Relaxed point defects in ZnIn2SnAs4 (I-42m)

Each is one defect in a periodic cell, named by the atoms that it adds and removes. Nearby atoms may have rearranged, and its site needn't be the most stable one. Unless it was free, the lattice is the bulk crystal's, which may come from another functional.

One interstitial S atom (As24In12SSn6Zn6, charge -2), relaxed in r2SCAN+rVV10:
49
Lattice="2.9777 -8.9332 -5.9819 2.9777 8.9332 -5.9819 8.9332 -2.9777 5.9819" pbc="T T T"
In 5.95 2.871 -9.048
In 5.951 -3.021 -8.924
As 4.365 -4.453 -7.417
As 7.545 -1.55 -7.408
As 4.388 1.533 -7.39
Sn 5.661 5.694 -6.133
Sn 5.999 -5.885 -5.954
Zn 3.02 -2.981 -5.986
Zn 8.962 -2.959 -5.954
Sn 5.966 -0.02 -5.967
Zn 8.842 2.948 -5.978
As 4.594 -7.515 -4.496
As 7.56 -4.373 -4.484
As 13.664 -4.278 -4.478
As 4.401 -1.553 -4.512
As 10.376 -1.526 -4.511
As 7.475 1.545 -4.494
As 4.254 4.225 -4.498
S 9.088 -9.063 -3.421
In 8.994 -6.098 -3.06
In 6.164 -9.052 -3.044
In 11.921 -3.004 -2.989
In 5.941 -2.988 -2.922
In 2.984 0.006 -2.916
In 8.924 0.007 -2.929
In 5.972 3.006 -2.907
As 4.456 -4.633 -1.49
As 10.492 -4.593 -1.457
As 1.32 -1.497 -1.542
As 10.544 1.476 -1.472
As 7.444 4.716 -1.527
As 7.348 -7.363 -1.346
As 7.36 -1.413 -1.348
As 4.576 1.425 -1.323
As 10.65 -10.66 -1.244
Sn 9.186 3.318 -0.155
Sn 8.996 -8.992 -0.051
Sn 8.925 -3.055 -0.028
Zn 11.79 -0.096 0.006
Zn 0.266 -0.001 0.105
Zn 6.02 0.044 0.202
As 4.232 -1.701 1.089
As 7.72 1.766 1.193
As 10.524 -7.419 1.386
As 7.277 -4.52 1.368
As 10.4 -1.495 1.467
In 8.882 -5.979 2.815
In 5.97 -2.756 2.847
In 8.764 -0.014 2.956

One interstitial S atom (As24In12SSn6Zn6), loosely relaxed in r2SCAN+rVV10:
49
Lattice="2.9777 -8.9332 -5.9819 2.9777 8.9332 -5.9819 8.9332 -2.9777 5.9819" pbc="T T T"
In 6.198 -2.86 -8.69
As 4.439 -4.39 -7.418
As 7.717 -1.452 -7.152
As 4.478 1.764 -7.179
Sn 5.946 -5.957 -5.967
Sn 11.916 -0.013 -5.975
Zn 8.91 2.947 -5.992
Sn 5.854 5.872 -5.968
Sn 5.974 0.038 -5.894
Zn 9.033 -3.055 -5.835
As 4.382 -1.566 -4.561
As 4.404 -7.507 -4.532
As 7.507 -4.43 -4.522
As 10.473 -1.624 -4.493
As 7.518 1.579 -4.484
As 4.253 4.444 -4.477
S 12.389 -5.659 -4.175
As 13.9 -3.977 -4.103
In 8.945 -0.084 -3.052
In 5.976 -8.898 -2.955
In 9.002 -5.977 -3.035
In 2.988 -5.934 -2.981
In 5.938 -2.989 -3.003
In 2.942 -0.02 -3.007
In 5.864 2.993 -3.023
In 12.038 -2.753 -2.74
As 10.52 -4.502 -1.459
As 7.364 -1.454 -1.457
As 10.473 1.358 -1.505
As 7.313 4.545 -1.479
As 10.496 -10.464 -1.448
As 7.426 -7.351 -1.415
As 4.524 -4.522 -1.408
As 1.398 -1.462 -1.444
As 4.483 1.402 -1.439
Sn 8.535 2.591 -0.301
Zn 5.733 -0.226 -0.083
Zn 0.038 0.036 -0.075
Zn 11.909 -5.962 -0.039
Sn 8.902 -3.022 -0.032
Zn 11.763 0.055 0.119
As 10.491 -7.38 1.422
As 7.339 -4.549 1.41
As 10.409 -1.468 1.439
As 7.098 1.146 1.369
As 4.401 -1.534 1.459
In 8.917 0.064 2.938
In 8.908 -5.957 2.951
In 5.969 -2.98 2.987

One interstitial S atom (As24In12SSn6Zn6, charge +2), relaxed in r2SCAN+rVV10:
49
Lattice="2.9777 -8.9332 -5.9819 2.9777 8.9332 -5.9819 8.9332 -2.9777 5.9819" pbc="T T T"
In 6.081 -2.783 -9.214
In 8.965 -0.062 -8.784
As 4.39 1.572 -7.433
As 7.45 -1.618 -7.335
As 3.662 -5.21 -6.657
Zn 8.937 -3.011 -5.976
Sn 5.919 0.031 -6.001
Zn 3.094 -8.838 -5.94
Sn 6.024 -6.23 -5.941
As 13.442 -4.268 -4.687
As 7.455 -4.451 -4.636
As 4.392 -1.588 -4.618
As 10.355 -1.559 -4.575
As 7.505 1.568 -4.578
As 4.432 4.416 -4.612
As 4.455 -7.585 -4.35
In 5.937 -3.019 -3.064
In 2.951 -0.025 -3.086
In 8.852 -5.987 -3.024
In 11.924 -2.957 -3.016
In 8.939 0.024 -3.04
In 6.035 3.079 -3.038
In 3.024 -5.917 -2.91
In 11.833 3.112 -2.825
S 12.817 -6.835 -2.455
As 4.557 1.416 -1.624
As 10.462 -4.563 -1.53
As 7.357 -1.437 -1.544
As 7.452 4.691 -1.491
As 4.574 -4.482 -1.384
As 1.483 -1.333 -1.382
As 10.423 1.458 -1.419
As 10.829 -10.099 -1.334
As 7.384 -7.34 -1.342
Sn 8.913 -2.989 -0.16
Zn 5.867 -0.054 -0.212
Zn 11.923 0.069 -0.083
Sn 8.899 3.061 -0.069
Sn 3.035 -2.917 0.023
Sn 8.946 -8.828 0.11
Zn 5.955 -5.894 0.062
Zn 11.57 -5.785 0.244
As 7.132 1.534 1.139
As 10.536 -1.48 1.245
As 7.441 -4.456 1.437
As 4.557 -1.295 1.455
As 10.381 -7.314 1.682
In 8.781 0.007 2.348
In 6.066 -2.839 2.923

One interstitial S atom (As24In12SSn6Zn6, charge -1, atomic moments summing to 0.6 μB), loosely relaxed in r2SCAN+rVV10:
49
Lattice="2.9777 -8.9332 -5.9819 2.9777 8.9332 -5.9819 8.9332 -2.9777 5.9819" pbc="T T T"
In 5.946 2.917 -9.022
In 5.922 -3.043 -8.918
As 7.485 -1.54 -7.409
As 4.365 1.571 -7.401
As 4.379 -4.437 -7.346
Zn 8.895 2.9 -6.077
Sn 5.693 5.75 -6.072
Zn 2.99 -2.956 -5.955
Zn 8.915 -2.924 -5.962
Sn 5.927 0.009 -5.979
Sn 6.001 -5.916 -5.927
Zn 3.18 8.839 -5.845
As 7.489 1.559 -4.55
As 4.512 -7.519 -4.511
As 7.541 -4.358 -4.491
As 13.577 -4.343 -4.467
As 4.398 -1.541 -4.511
As 10.356 -1.525 -4.528
As 4.24 4.246 -4.507
In 6.055 -9.062 -3.05
In 9.012 -5.987 -3.036
In 11.904 -2.975 -2.985
In 8.914 0.023 -2.97
In 5.959 2.99 -2.963
In 5.932 -2.974 -2.933
In 3.001 0 -2.907
As 7.415 -7.433 -1.466
As 4.466 -4.594 -1.466
As 1.338 -1.485 -1.519
As 10.484 1.495 -1.462
As 7.362 4.727 -1.548
As 10.495 -4.539 -1.415
As 7.379 -1.406 -1.388
As 4.588 1.431 -1.33
As 10.618 -10.669 -1.211
Sn 9.072 3.308 -0.184
Sn 8.993 -8.997 -0.027
Sn 8.913 -3.015 0
Zn 11.774 -0.054 -0.017
Zn 6.085 0.061 0.119
As 4.301 -1.647 1.171
As 7.298 -4.568 1.336
As 7.715 1.757 1.322
As 10.502 -7.406 1.4
As 10.45 -1.495 1.464
S 6.442 -0.334 2.42
In 8.885 -5.973 2.856
In 6.018 -2.868 2.869
In 8.924 -0.059 3.033

One interstitial S atom (As24In12SSn6Zn6, charge +1, atomic moments summing to 0.6 μB), loosely relaxed in r2SCAN+rVV10:
49
Lattice="2.9777 -8.9332 -5.9819 2.9777 8.9332 -5.9819 8.9332 -2.9777 5.9819" pbc="T T T"
In 6.176 -2.931 -8.653
As 4.402 -4.412 -7.398
As 7.688 -1.442 -7.183
As 4.489 1.747 -7.192
Sn 5.955 -5.966 -5.972
Zn 8.911 2.943 -5.99
Sn 5.873 5.889 -5.977
Zn 9.007 -3.068 -5.861
Sn 5.973 0.037 -5.868
As 4.379 -1.567 -4.555
As 4.413 -7.502 -4.533
As 7.497 -4.426 -4.528
As 10.47 -1.639 -4.526
As 7.529 1.578 -4.478
As 4.259 4.45 -4.507
S 12.417 -5.584 -4.17
As 13.917 -3.943 -4.114
In 5.987 -8.897 -2.971
In 8.97 -5.979 -3.028
In 3.002 -5.929 -2.984
In 5.934 -2.991 -2.995
In 8.956 -0.092 -3.042
In 2.945 -0.017 -3.002
In 5.868 2.997 -3.019
In 11.966 -2.755 -2.688
As 10.491 -10.467 -1.452
As 7.365 -1.451 -1.459
As 10.491 1.358 -1.508
As 7.324 4.546 -1.485
As 7.416 -7.364 -1.409
As 4.529 -4.528 -1.402
As 10.489 -4.521 -1.438
As 1.403 -1.461 -1.445
As 4.488 1.405 -1.447
Sn 8.556 2.592 -0.314
Zn 5.747 -0.211 -0.084
Zn 0.063 0.064 -0.103
Sn 8.949 -8.942 0.004
Zn 11.896 -5.954 -0.008
Sn 8.884 -3.017 -0.018
Zn 11.76 0.04 0.116
As 10.491 -7.388 1.435
As 7.337 -4.559 1.412
As 10.414 -1.474 1.437
As 7.12 1.175 1.366
As 4.419 -1.526 1.456
In 8.916 -5.95 2.948
In 8.91 0.042 2.934
In 5.975 -2.984 2.977
